Relaxed structures: Fm-3m SrSe(100) on Fm-3m Mg2Ge(110)

3 cells of SrSe(100) on 2 of Mg2Ge(110), with [011] along [1-10]; the film is strained by +1.5% and −4.3% in the plane and +0.6% along its normal. The learned potential PET-MAD placed the film on the substrate, for up to three pairs of terminations. DFT then relaxed up to 6 Å on each side of the interface, with the rest of the substrate held and the rest of the film rigid, and the same atoms of each slab alone.

The interface (20 Ge, 40 Mg, 18 Se and 18 Sr atoms), relaxed in r2SCAN+rVV10:
96
Lattice="4.4848 0 0 0 12.685 0 0 0 51.84" pbc="T T F"
Mg 0.001 1.714 6.644
Ge 2.243 3.172 6.551
Mg 0.001 4.628 6.646
Mg 0.001 8.056 6.644
Ge 2.243 9.514 6.551
Mg 0.001 10.97 6.646
Ge 0 0 8.767
Mg 2.243 1.612 8.798
Mg 2.244 4.731 8.797
Ge 0 6.343 8.767
Mg 2.243 7.954 8.798
Mg 2.244 11.074 8.797
Mg 0 1.586 11.064
Ge 2.242 3.171 11.064
Mg 0 4.757 11.064
Mg 0 7.928 11.064
Ge 2.242 9.514 11.064
Mg 0 11.099 11.064
Ge 0 0 13.306
Mg 2.242 1.586 13.306
Mg 2.242 4.757 13.306
Ge 0 6.343 13.306
Mg 2.242 7.928 13.306
Mg 2.242 11.099 13.306
Mg 0 1.586 15.549
Ge 2.242 3.171 15.549
Mg 0 4.757 15.549
Mg 0 7.928 15.549
Ge 2.242 9.514 15.549
Mg 0 11.099 15.549
Ge 0 0 17.791
Mg 2.242 1.586 17.791
Mg 2.242 4.757 17.791
Ge 0 6.343 17.791
Mg 2.242 7.928 17.791
Mg 2.242 11.099 17.791
Mg 0 1.586 20.034
Ge 2.242 3.171 20.034
Mg 0 4.757 20.034
Mg 0 7.928 20.034
Ge 2.242 9.514 20.034
Mg 0 11.099 20.034
Ge 4.482 0.039 22.246
Ge 4.482 6.303 22.246
Mg 2.24 7.892 22.248
Mg 2.24 11.135 22.248
Mg 2.24 1.598 22.326
Mg 2.24 4.744 22.326
Mg 4.481 7.928 24.43
Mg 4.481 11.098 24.43
Ge 2.238 9.513 24.459
Mg 4.48 1.571 24.592
Mg 4.48 4.77 24.592
Ge 2.238 3.171 24.746
Ge 4.479 6.458 26.648
Ge 4.479 12.568 26.649
Mg 2.237 7.965 26.673
Mg 2.237 11.061 26.672
Mg 2.236 1.334 26.916
Mg 2.237 5.007 26.916
Se 2.235 9.512 29.152
Sr 4.478 7.321 29.58
Sr 4.478 11.702 29.58
Se 2.235 1.142 29.744
Sr 4.478 3.169 29.683
Se 2.235 5.196 29.744
Se 4.477 7.421 32.728
Sr 2.235 9.511 32.725
Se 4.477 11.601 32.728
Sr 2.235 1.064 32.791
Se 4.477 3.168 32.804
Sr 2.235 5.273 32.791
Se 2.236 1.054 35.893
Sr 4.478 3.168 35.893
Se 2.236 5.282 35.893
Sr 4.478 7.397 35.893
Se 2.236 9.511 35.893
Sr 4.478 11.625 35.893
Sr 2.236 1.054 39.038
Se 4.478 3.168 39.038
Sr 2.236 5.282 39.038
Se 4.478 7.397 39.038
Sr 2.236 9.511 39.038
Se 4.478 11.625 39.038
Se 2.237 1.058 42.158
Sr 4.482 3.173 42.184
Se 2.237 5.287 42.158
Sr 4.482 7.401 42.184
Se 2.237 9.515 42.158
Sr 4.482 11.629 42.184
Sr 2.237 1.06 45.235
Sr 2.237 5.288 45.235
Sr 2.237 9.516 45.235
Se 4.479 3.174 45.318
Se 4.479 7.402 45.318
Se 4.479 11.631 45.318

The strained slab of Fm-3m SrSe(100) alone (18 Se and 18 Sr atoms), relaxed in r2SCAN+rVV10:
36
Lattice="4.4848 0 0 0 12.685 0 0 0 28.8" pbc="T T F"
Se 2.238 1.055 6.548
Se 2.238 9.512 6.55
Sr 4.482 3.17 6.631
Se 2.238 5.284 6.551
Sr 4.481 7.397 6.632
Sr 4.48 11.625 6.631
Sr 2.237 1.052 9.678
Se 4.479 3.167 9.707
Sr 2.238 5.28 9.681
Se 4.479 7.395 9.708
Sr 2.238 9.509 9.68
Se 4.479 11.624 9.707
Se 2.237 1.049 12.827
Sr 4.48 3.164 12.827
Se 2.237 5.278 12.827
Sr 4.48 7.392 12.827
Se 2.237 9.506 12.827
Sr 4.48 11.62 12.827
Sr 2.237 1.049 15.972
Se 4.48 3.164 15.972
Sr 2.237 5.278 15.972
Se 4.48 7.392 15.972
Sr 2.237 9.506 15.972
Se 4.48 11.62 15.972
Se 2.239 1.054 19.092
Sr 4.484 3.168 19.118
Se 2.239 5.282 19.092
Sr 4.484 7.396 19.118
Se 2.239 9.51 19.092
Sr 4.484 11.625 19.118
Sr 2.239 1.055 22.169
Sr 2.239 5.283 22.169
Sr 2.239 9.511 22.169
Se 4.481 3.169 22.252
Se 4.481 7.398 22.252
Se 4.481 11.626 22.252
